Relaxed surfaces of OCdIn35Bi35 (Pm)

Miller indices refer to the conventional cell with roughly a = 14.6 Å, b = 14.5 Å, c = 10.3 Å, beta = 90.1°. A slab's termination, or an adsorbate's site, needn't be the most stable one. Unless it was free, the lattice is the bulk crystal's, which may come from another functional.

A (001) slab (35 Bi, 1 Cd, 35 In and 1 O atoms), relaxed in RPBE with the first 18 atoms held:
72
Lattice="14.4047 0 0 0 14.5747 0 0 0 23.7947" pbc="T T F"
Bi 2.351 2.366 11.267
Bi 7.202 2.412 11.348
Bi 12.054 2.366 11.267
Bi 2.347 12.213 11.261
Bi 12.057 12.213 11.261
Bi 2.424 7.316 11.362
Bi 7.202 7.311 11.352
Bi 11.981 7.316 11.362
Bi 7.202 12.166 11.356
Bi 0 0.011 12.477
Bi 4.737 0.002 12.45
Bi 9.668 0.002 12.45
Bi 0 4.848 12.459
Bi 4.789 4.825 12.466
Bi 9.616 4.825 12.466
Bi 0 9.754 12.46
Bi 4.771 9.79 12.49
Bi 9.634 9.79 12.49
Bi 0 4.872 7.323
Bi 0 9.618 7.273
Bi 4.837 9.72 7.345
Bi 9.568 9.72 7.345
Bi 4.604 14.559 7.333
Bi 9.801 14.559 7.333
Bi 4.832 4.849 7.362
Bi 9.572 4.849 7.362
O 0 0.473 8.46
In 2.05 14.514 9.115
In 12.355 14.514 9.115
In 4.756 2.38 9.236
In 9.648 2.38 9.236
In 0 2.537 9.216
In 2.417 9.686 9.224
In 11.987 9.686 9.224
In 4.777 12.168 9.243
In 9.628 12.168 9.243
In 7.202 14.57 9.207
In 7.202 4.829 9.312
In 2.43 4.89 9.274
In 11.975 4.89 9.274
In 0 7.276 9.304
In 4.833 7.29 9.253
In 9.571 7.29 9.253
In 7.202 9.75 9.308
Cd 0 11.82 9.274
In 7.202 0.017 14.503
In 0 2.448 14.543
In 4.788 2.423 14.531
In 9.616 2.423 14.531
In 2.395 4.869 14.548
In 7.202 4.857 14.543
In 12.01 4.869 14.548
In 0 7.294 14.524
In 4.795 7.298 14.504
In 9.61 7.298 14.504
In 0 12.155 14.538
In 2.379 0.02 14.598
In 12.026 0.02 14.598
In 2.391 9.731 14.579
In 12.014 9.731 14.579
In 7.202 9.758 14.552
In 4.778 12.183 14.556
In 9.627 12.183 14.556
Bi 7.202 2.423 16.442
Bi 7.202 7.308 16.42
Bi 2.403 2.458 16.478
Bi 12.001 2.458 16.478
Bi 2.403 7.292 16.459
Bi 12.001 7.292 16.459
Bi 2.386 12.158 16.489
Bi 7.202 12.195 16.452
Bi 12.019 12.158 16.489

A (001) slab (35 Bi, 1 Cd, 35 In and 1 O atoms), relaxed in RPBE with the first 45 atoms held:
72
Lattice="14.4047 0 0 0 14.5747 0 0 0 23.7947" pbc="T T F"
Bi 7.202 2.423 6.103
Bi 2.403 2.458 6.067
Bi 12.001 2.458 6.067
Bi 2.403 7.292 6.086
Bi 7.202 7.308 6.125
Bi 12.001 7.292 6.086
Bi 2.386 12.158 6.055
Bi 7.202 12.195 6.093
Bi 12.019 12.158 6.055
In 2.379 0.02 7.947
In 12.026 0.02 7.947
In 7.202 0.017 8.042
In 0 2.448 8.002
In 4.788 2.423 8.014
In 9.616 2.423 8.014
In 2.395 4.869 7.997
In 7.202 4.857 8.002
In 12.01 4.869 7.997
In 0 7.294 8.021
In 4.795 7.298 8.041
In 9.61 7.298 8.041
In 2.391 9.731 7.966
In 12.014 9.731 7.966
In 7.202 9.758 7.992
In 0 12.155 8.006
In 4.778 12.183 7.988
In 9.627 12.183 7.988
Bi 0 0.011 10.067
Bi 4.737 0.002 10.094
Bi 9.668 0.002 10.094
Bi 0 4.848 10.086
Bi 4.789 4.825 10.079
Bi 9.616 4.825 10.079
Bi 0 9.754 10.085
Bi 4.771 9.79 10.055
Bi 9.634 9.79 10.055
Bi 7.202 2.412 11.197
Bi 2.424 7.316 11.182
Bi 7.202 7.311 11.193
Bi 11.981 7.316 11.182
Bi 7.202 12.166 11.189
Bi 2.351 2.366 11.278
Bi 12.054 2.366 11.278
Bi 2.347 12.213 11.284
Bi 12.057 12.213 11.284
In 7.207 4.828 13.229
In 0 7.27 13.239
In 7.205 9.752 13.233
In 4.759 2.384 13.312
In 9.658 2.383 13.316
In 0.007 2.542 13.331
In 2.434 4.893 13.281
In 11.976 4.89 13.28
In 4.837 7.291 13.293
In 9.571 7.29 13.293
In 2.419 9.68 13.328
In 11.987 9.68 13.326
Cd 14.403 11.805 13.269
In 4.776 12.162 13.304
In 9.639 12.165 13.309
In 7.223 14.57 13.316
In 2.072 14.514 13.431
In 12.375 14.518 13.419
O 0.019 0.478 14.078
Bi 4.842 4.849 15.186
Bi 9.571 4.849 15.187
Bi 0.001 4.865 15.23
Bi 4.842 9.719 15.202
Bi 9.565 9.719 15.202
Bi 4.635 14.557 15.209
Bi 9.827 14.558 15.205
Bi -0.001 9.607 15.276
